Relaxed structures: Zn0.75Cd0.25S0.8125Te0.1875/Zn0.75Cd0.25S on GaAs(001)

Each layer is strained to the substrate's lattice, and an alloy is one quasirandom cell.

A superlattice of the two layers (Cd11S44Te4Zn37), relaxed in r2SCAN:
96
Lattice="7.9917 0 0 0 7.9917 0 0 0 32.5522" pbc="T T T"
Cd 4.141 4.001 0.56
Zn 7.862 4.019 0.591
Zn 3.982 7.967 0.687
Zn 7.967 7.971 0.728
S 5.967 7.897 1.981
S 1.993 7.987 2.01
S 6.104 4.121 2.129
Te 1.922 3.988 2.152
Zn 1.982 1.787 3.511
Cd 5.997 1.962 3.47
Zn 6.01 6.071 3.453
Zn 1.989 6.192 3.508
S 0.01 6.098 4.788
S 3.987 6.087 4.769
S 0.114 1.904 4.886
S 3.87 1.911 4.869
Zn 0.092 4.024 5.938
Zn 3.896 4.024 5.936
Zn 0.032 7.971 6.248
Zn 3.947 7.972 6.247
Te 5.989 3.988 7.434
S 5.991 7.987 7.397
S 1.972 7.985 7.64
Te 1.994 4.008 7.7
Cd 6.019 1.824 9.131
Zn 1.971 6.182 9.14
Cd 6.021 6.154 9.124
Zn 1.968 1.814 9.15
S 3.891 1.795 10.507
S 3.884 6.197 10.477
S 0.092 1.934 10.607
S 0.108 6.07 10.574
Cd 4.074 4.009 11.722
Zn 7.962 4.024 11.783
Zn 0.038 7.975 11.962
Zn 3.923 7.97 11.989
S 6.114 4.13 13.219
S 5.994 7.894 13.156
S 1.969 7.991 13.343
Te 1.946 3.984 13.438
Cd 6.035 1.994 14.597
Zn 6.04 6.047 14.61
Zn 1.974 1.802 14.829
Zn 1.981 6.176 14.81
S 4.058 6.139 15.949
S 7.954 6.038 16.048
S 3.951 1.853 16.054
S 0.06 1.959 16.151
Zn 0.023 4.02 17.334
Cd 4.008 4.025 17.36
Zn 4.033 7.966 17.424
Zn 7.967 7.968 17.406
S 1.882 4.004 18.732
S 6.142 3.992 18.737
S 1.986 7.977 18.66
S 6.023 7.985 18.716
Zn 1.945 1.976 19.954
Zn 6.073 1.988 19.993
Zn 1.96 6.012 19.951
Zn 6.077 5.993 19.99
S 3.998 2 21.123
S 4 5.986 21.1
S 0.043 5.998 21.327
S 0.023 1.991 21.359
Zn 0.031 4.018 22.644
Zn 0.028 7.969 22.624
Cd 3.965 7.976 22.644
Cd 3.963 4.007 22.651
S 6.111 4.115 23.992
S 6.12 7.882 23.969
S 1.882 3.991 24.101
S 1.867 7.99 24.074
Zn 1.92 1.98 25.366
Cd 6.052 1.992 25.361
Zn 1.937 6.004 25.36
Zn 6.07 6.013 25.36
S 3.998 6.093 26.544
S 3.873 1.894 26.643
S 0.01 5.973 26.731
S 0.109 2.019 26.829
Cd 3.974 4.022 28.012
Zn 0.032 7.968 27.994
Zn 3.96 7.965 27.97
Zn 0.024 4.019 28.083
S 5.998 7.99 29.203
S 1.987 7.967 29.3
S 6.09 3.995 29.415
S 1.902 3.993 29.471
Zn 1.953 1.934 30.642
Zn 6.024 1.914 30.572
Zn 1.961 6.028 30.638
Zn 6.025 6.075 30.566
S 4.017 1.844 31.808
S 4.012 6.135 31.783
S 7.946 1.951 31.948
S 7.961 6.041 31.915
